Relaxed point defects in Co13Ir2 (P-1)

Each is one defect in a periodic cell, named by the atoms that it adds and removes. Nearby atoms may have rearranged, and its site needn't be the most stable one. Unless it was free, the lattice is the bulk crystal's, which may come from another functional.

One interstitial H atom (Co39HIr6, net moment 78.2 μB), relaxed in r2SCAN with the lattice free:
46
Lattice="-5.1067 -5.6397 0.0024 6.5469 2.0289 6.985 -8.0571 5.6288 -0.0003" pbc="T T T"
H -8.788 4 0.225
Co -5.853 -3.262 0.451
Co -9.533 2.333 0.457
Co -5.125 2.37 0.451
Co -6.584 -0.882 0.889
Co -2.231 -0.861 0.901
Co -5.859 4.759 0.893
Co -3.655 -4.096 1.348
Co -7.318 1.528 1.346
Co -2.936 1.539 1.343
Co -4.42 -1.726 1.801
Co -8.064 3.908 1.841
Co -3.695 3.91 1.797
Co -9.526 0.654 2.275
Co -5.137 0.66 2.268
Co -0.755 0.67 2.273
Co -2.19 -2.597 2.748
Co -5.854 3.035 2.737
Co -1.471 3.04 2.735
Ir -7.312 -0.233 3.24
Ir 1.463 -0.219 3.248
Ir -2.928 -0.227 3.25
Ir -8.069 2.225 3.739
Ir -3.68 2.229 3.736
Ir 0.703 2.234 3.737
Co -5.137 -1.038 4.24
Co -0.752 -1.032 4.246
Co -4.423 4.596 4.239
Co -5.856 1.338 4.704
Co -1.469 1.341 4.713
Co 2.914 1.349 4.713
Co -2.916 -1.907 5.185
Co 1.473 -1.902 5.177
Co -2.191 3.722 5.176
Co -3.67 0.468 5.639
Co 0.712 0.47 5.637
Co -2.984 6.097 5.597
Co -0.748 -2.748 6.088
Co -4.414 2.877 6.087
Co -0.025 2.881 6.089
Co -1.48 -0.368 6.531
Co 2.9 -0.368 6.529
Co -0.726 5.251 6.518
Co 1.459 -3.582 6.979
Co -2.223 2.012 6.983
Co 2.157 2.019 6.982

One interstitial C atom (CCo65Ir10, net moment 128.3 μB), relaxed in r2SCAN with the lattice free:
76
Lattice="5.8257 -3.6118 6.9834 6.6183 -2.0132 -6.9833 2.8791 7.6644 6.9749" pbc="T T T"
Co 5.86 -1.351 -4.728
Ir 8.077 -2.235 -3.742
Ir 7.313 0.213 -3.259
Co 5.145 -0.673 -2.279
Co 9.537 -0.687 -2.291
Co 8.779 1.723 -1.915
Co 7.323 -1.547 -1.355
Co 6.563 0.863 -0.905
Co 9.527 -2.386 -0.46
C 9.51 1.642 -0.23
Co 8.743 -0.063 0.004
Co 4.384 -0.005 -0.006
Co 7.318 -3.237 0.445
Co 11.702 -3.246 0.449
Co 3.645 2.381 0.442
Co 7.954 2.431 0.473
Co 2.195 -0.865 0.894
Co 6.57 -0.871 0.891
Co 10.981 -0.887 0.896
Co 7.292 4.786 0.877
Co 9.506 -4.082 1.338
Co 1.45 1.54 1.338
Co 5.828 1.544 1.331
Co 10.278 1.554 1.436
Co 4.358 -1.707 1.798
Co 8.745 -1.715 1.799
Co 5.089 3.919 1.781
Co 9.459 3.95 1.804
Co 3.631 0.675 2.266
Co 8.005 0.672 2.288
Co 6.586 -2.583 2.733
Co 10.972 -2.582 2.735
Co 2.917 3.048 2.722
Co 7.302 3.056 2.739
Co 11.699 3.071 2.731
Ir 5.843 -0.213 3.242
Ir 10.229 -0.215 3.241
Ir 6.57 5.424 3.23
Ir 8.761 -3.394 3.733
Ir 5.09 2.242 3.727
Ir 9.476 2.249 3.738
Co 3.633 -1.028 4.243
Co 8.018 -1.026 4.241
Co 12.405 -1.018 4.235
Co 4.367 4.625 4.206
Co 8.743 4.617 4.231
Co 7.299 1.357 4.715
Co 11.692 1.362 4.693
Co 5.86 -1.901 5.179
Co 10.243 -1.902 5.182
Co 6.591 3.743 5.171
Co 10.971 3.749 5.171
Co 5.103 0.47 5.634
Co 9.482 0.482 5.628
Co 13.861 0.513 5.616
Co 5.829 6.121 5.622
Co 8.022 -2.758 6.087
Co 4.437 2.852 6.064
Co 8.747 2.902 6.092
Co 13.139 2.903 6.075
Co 7.293 -0.361 6.527
Co 11.668 -0.349 6.509
Co 8.018 5.288 6.517
Co 3.663 5.354 6.502
Co 5.824 -3.608 6.976
Co 6.566 2.021 6.987
Co 10.939 2.03 6.966
Co 5.83 4.417 7.431
Co 8.745 1.158 7.867
Co 8.004 3.586 8.313
Co 6.522 0.306 8.782
Co 5.801 2.691 9.244
Co 10.185 2.704 9.235
Ir 8.01 1.817 10.207
Ir 7.251 4.271 10.704
Co 9.466 3.384 11.671

One interstitial F atom (Co65FIr10, net moment 131.7 μB), relaxed in r2SCAN with the lattice free:
76
Lattice="5.8526 -3.6255 7.0169 6.6321 -2.0157 -7.0002 2.9006 7.6924 7.0011" pbc="T T T"
Co 5.861 -1.359 -4.685
Ir 8.063 -2.25 -3.723
Ir 7.331 0.208 -3.258
Co 5.168 -0.677 -2.271
Co 9.549 -0.68 -2.278
Co 8.811 1.699 -1.828
Co 7.346 -1.555 -1.333
Co 6.611 0.858 -0.897
Co 9.539 -2.394 -0.46
Co 4.421 -0.012 0.007
Co 8.806 -0.005 0.004
Co 7.347 -3.292 0.458
Co 11.713 -3.237 0.461
Co 3.671 2.392 0.48
Co 8.026 2.373 0.466
Co 6.61 -0.874 0.896
Co 10.991 -0.872 0.904
Co 7.281 4.747 0.884
Co 2.318 -0.933 1.093
Co 9.535 -4.127 1.347
Co 1.446 1.541 1.353
Co 5.851 1.535 1.358
Co 10.26 1.516 1.393
Co 4.409 -1.758 1.813
Co 8.777 -1.738 1.804
Co 5.088 3.919 1.81
Co 9.468 3.926 1.831
Co 3.644 0.673 2.285
Co 8.043 0.66 2.284
Co 12.437 0.651 2.292
Co 6.617 -2.595 2.737
Co 2.919 3.037 2.749
Co 11.011 -2.603 2.757
Co 7.316 3.037 2.754
Co 11.695 3.032 2.764
Ir 6.581 5.416 3.232
Ir 5.856 -0.228 3.252
Ir 10.259 -0.239 3.266
Ir 8.807 -3.427 3.747
Ir 5.103 2.229 3.749
Ir 9.489 2.227 3.766
Co 8.033 -1.041 4.219
Co 4.36 4.594 4.235
Co 3.63 -1.049 4.25
Co 12.444 -1.041 4.261
Co 8.757 4.608 4.272
Co 7.315 1.327 4.728
Co 11.711 1.332 4.734
Co 5.849 -1.905 5.187
Co 10.306 -1.927 5.196
Co 6.602 3.694 5.202
Co 10.977 3.745 5.197
Co 5.104 0.459 5.648
Co 6.055 6.003 5.605
Co 9.503 0.449 5.661
Co 13.897 0.463 5.655
Co 8.148 -2.537 6.084
Co 4.388 2.851 6.108
Co 8.774 2.868 6.126
Co 13.13 2.91 6.085
F 4.333 6.911 6.3
Co 7.29 -0.353 6.562
Co 11.711 -0.384 6.558
Co 3.545 5.049 6.586
Co 8.092 5.26 6.582
Co 6.571 2.005 7.021
Co 10.962 2.001 6.995
Co 15.146 2.143 7.099
Co 5.841 4.368 7.482
Co 8.766 1.131 7.908
Co 8.036 3.552 8.366
Co 6.525 0.276 8.813
Co 10.236 2.679 9.264
Ir 8.012 1.766 10.255
Ir 7.237 4.263 10.753
Co 9.431 3.397 11.457

One interstitial S atom (Co65Ir10S, net moment 129.4 μB), relaxed in r2SCAN with the lattice free:
76
Lattice="5.8443 -3.626 7.0055 6.6454 -2.0045 -7.0017 2.8982 7.6861 6.9845" pbc="T T T"
Co 5.9 -1.306 -4.765
Ir 8.174 -2.176 -3.79
Ir 7.336 0.258 -3.282
Co 5.157 -0.645 -2.303
Co 9.572 -0.634 -2.299
Co 8.809 1.761 -1.865
Co 7.368 -1.504 -1.357
Co 6.601 0.889 -0.922
Co 9.565 -2.346 -0.461
Co 4.413 0.023 -0.014
Co 8.74 0.012 0.01
Co 11.744 -3.221 0.436
Co 3.666 2.4 0.436
Co 8.09 2.404 0.368
Co 7.363 -3.205 0.455
Co 7.374 4.82 0.84
Co 6.569 -0.863 0.881
Co 11.001 -0.864 0.923
Co 2.202 -0.817 0.887
Co 9.554 -4.08 1.341
Co 1.459 1.568 1.327
Co 5.858 1.563 1.326
Co 10.201 1.597 1.384
Co 4.358 -1.681 1.799
Co 8.771 -1.682 1.797
Co 5.107 3.944 1.769
Co 9.534 3.982 1.774
Co 3.693 0.738 2.264
Co 8.032 0.679 2.258
Co 12.403 0.712 2.264
Co 7.343 3.056 2.525
Co 6.589 -2.572 2.73
Co 10.998 -2.562 2.744
Co 2.924 3.064 2.731
Co 11.68 3.114 2.803
Ir 5.856 -0.2 3.243
Ir 6.641 5.439 3.188
Ir 10.237 -0.169 3.26
Ir 8.78 -3.406 3.704
Ir 5.147 2.28 3.757
Ir 9.438 2.305 3.776
Co 4.248 4.714 4.03
Co 8.051 -1.065 4.229
Co 12.428 -1.001 4.238
Co 8.94 4.8 4.16
Co 3.65 -1.002 4.261
Co 7.354 1.168 4.72
Co 11.711 1.399 4.705
Co 7.289 3.435 4.824
Co 5.877 -1.889 5.177
Co 10.269 -1.896 5.179
Co 11.036 3.8 5.183
Co 5.114 0.487 5.647
Co 13.921 0.526 5.6
S 5.569 4.203 5.573
Co 5.851 6.311 5.62
Co 9.541 0.471 5.661
Co 8.046 -2.718 6.089
Co 13.207 2.949 6.068
Co 4.196 2.752 6.2
Co 8.969 2.858 6.229
Co 11.742 -0.354 6.526
Co 3.59 5.347 6.53
Co 8.058 5.296 6.501
Co 7.322 -0.365 6.554
Co 5.856 -3.606 6.977
Co 11.061 2.035 6.992
Co 6.585 2.056 6.971
Co 5.807 4.486 7.649
Co 8.766 1.146 7.897
Co 8.028 3.616 8.332
Co 6.523 0.321 8.776
Co 10.217 2.729 9.218
Ir 7.953 1.853 10.192
Ir 7.249 4.311 10.703
Co 9.468 3.427 11.666

One interstitial N atom (Co65Ir10N, net moment 129.9 μB), relaxed in r2SCAN with the lattice free:
76
Lattice="5.8373 -3.6129 6.9996 6.6177 -2.0174 -6.9898 2.8833 7.6633 6.9906" pbc="T T T"
Co 5.859 -1.355 -4.731
Ir 8.081 -2.239 -3.743
Ir 7.311 0.209 -3.266
Co 5.145 -0.677 -2.282
Co 9.542 -0.692 -2.296
Co 8.774 1.715 -1.918
Co 7.328 -1.549 -1.353
Co 6.561 0.859 -0.907
Co 9.533 -2.387 -0.451
N 9.512 1.633 -0.222
Co 8.741 -0.081 0.012
Co 4.387 -0.006 -0.004
Co 3.645 2.378 0.445
Co 11.711 -3.252 0.459
Co 7.324 -3.242 0.452
Co 7.946 2.429 0.483
Co 2.197 -0.863 0.896
Co 6.578 -0.873 0.898
Co 10.993 -0.892 0.913
Co 7.294 4.779 0.887
Co 9.515 -4.086 1.348
Co 1.452 1.539 1.34
Co 5.833 1.54 1.339
Co 10.299 1.55 1.455
Co 4.364 -1.708 1.806
Co 8.755 -1.718 1.811
Co 5.089 3.918 1.79
Co 9.467 3.947 1.821
Co 3.637 0.673 2.273
Co 8.015 0.667 2.308
Co 6.596 -2.587 2.742
Co 10.981 -2.587 2.749
Co 2.92 3.045 2.729
Co 7.312 3.053 2.75
Co 11.711 3.063 2.751
Ir 6.575 5.42 3.242
Ir 5.848 -0.22 3.252
Ir 10.242 -0.219 3.261
Ir 8.771 -3.397 3.746
Ir 5.1 2.239 3.733
Ir 9.486 2.248 3.759
Co 4.37 4.62 4.209
Co 8.75 4.614 4.246
Co 3.639 -1.029 4.255
Co 8.027 -1.029 4.256
Co 12.418 -1.023 4.251
Co 7.308 1.353 4.727
Co 11.703 1.359 4.716
Co 5.87 -1.902 5.192
Co 10.251 -1.906 5.198
Co 6.597 3.741 5.187
Co 10.982 3.745 5.192
Co 5.111 0.471 5.648
Co 9.49 0.479 5.647
Co 13.872 0.508 5.633
Co 5.831 6.119 5.637
Co 8.034 -2.757 6.101
Co 4.456 2.849 6.074
Co 8.758 2.9 6.11
Co 13.151 2.898 6.098
Co 7.304 -0.364 6.544
Co 11.679 -0.354 6.531
Co 8.028 5.284 6.536
Co 3.67 5.362 6.518
Co 5.837 -3.611 6.993
Co 6.576 2.02 7.003
Co 10.949 2.028 6.988
Co 5.844 4.417 7.452
Co 8.759 1.154 7.888
Co 8.019 3.584 8.337
Co 6.533 0.303 8.797
Co 5.813 2.692 9.272
Co 10.2 2.7 9.259
Ir 8.02 1.814 10.226
Ir 7.266 4.271 10.73
Co 9.479 3.379 11.701

One interstitial B atom (BCo65Ir10, net moment 129.2 μB), relaxed in r2SCAN with the lattice free:
76
Lattice="5.814 -3.6172 6.974 6.6335 -2.0175 -6.9984 2.866 7.6769 6.9723" pbc="T T T"
Co 6.634 -2.002 -6.925
Co 5.896 -1.326 -4.688
Ir 8.1 -2.233 -3.725
Ir 7.351 0.23 -3.23
Co 9.566 -0.654 -2.271
Co 5.184 -0.666 -2.241
Co 8.813 1.727 -1.784
Co 7.359 -1.534 -1.34
Co 6.607 0.874 -0.877
Co 9.555 -2.376 -0.463
Co 4.407 0.012 0.02
Co 8.798 0.014 0
Co 7.34 -3.236 0.436
Co 11.726 -3.241 0.449
Co 3.659 2.391 0.475
Co 8.046 2.395 0.466
Co 2.19 -0.859 0.923
Co 6.585 -0.861 0.897
Co 10.986 -0.868 0.902
Co 7.32 4.777 0.872
Co 9.537 -4.085 1.321
Co 1.467 1.558 1.372
Co 5.852 1.552 1.359
Co 10.233 1.551 1.357
Co 4.357 -1.713 1.803
Co 8.755 -1.698 1.769
Co 5.093 3.917 1.789
Co 9.463 3.944 1.823
Co 3.641 0.681 2.288
Co 8.032 0.668 2.279
Co 6.584 -2.58 2.722
Co 11.008 -2.586 2.725
Co 7.322 3.035 2.745
Co 11.686 3.069 2.723
Co 2.926 3.055 2.757
Ir 6.659 5.383 3.211
Ir 5.854 -0.226 3.251
Ir 10.235 -0.231 3.254
Ir 8.82 -3.289 3.72
Ir 5.115 2.241 3.747
Ir 9.491 2.24 3.748
B 4.988 6.219 3.969
Co 12.428 -1.018 4.237
Co 3.645 -1.025 4.256
Co 8.017 -1.007 4.269
Co 4.291 4.488 4.321
Co 8.777 4.615 4.279
Co 7.313 1.356 4.727
Co 11.707 1.353 4.695
Co 5.861 -1.882 5.2
Co 10.272 -1.884 5.214
Co 6.597 3.731 5.212
Co 10.992 3.749 5.175
Co 9.495 0.478 5.647
Co 13.87 0.484 5.628
Co 5.106 0.488 5.65
Co 5.874 6.119 5.743
Co 8.029 -2.731 6.118
Co 4.364 2.869 6.131
Co 8.764 2.891 6.108
Co 13.159 2.906 6.07
Co 7.294 -0.358 6.544
Co 11.688 -0.356 6.53
Co 8.031 5.287 6.536
Co 3.613 5.284 6.573
Co 6.553 2.023 7.001
Co 10.963 2.02 6.953
Co 5.788 4.405 7.455
Co 8.732 1.15 7.874
Co 7.982 3.585 8.323
Co 6.531 0.319 8.803
Co 10.152 2.72 9.092
Co 5.789 2.693 9.275
Ir 8.01 1.819 10.233
Ir 7.236 4.281 10.713
Co 9.341 3.466 11.81
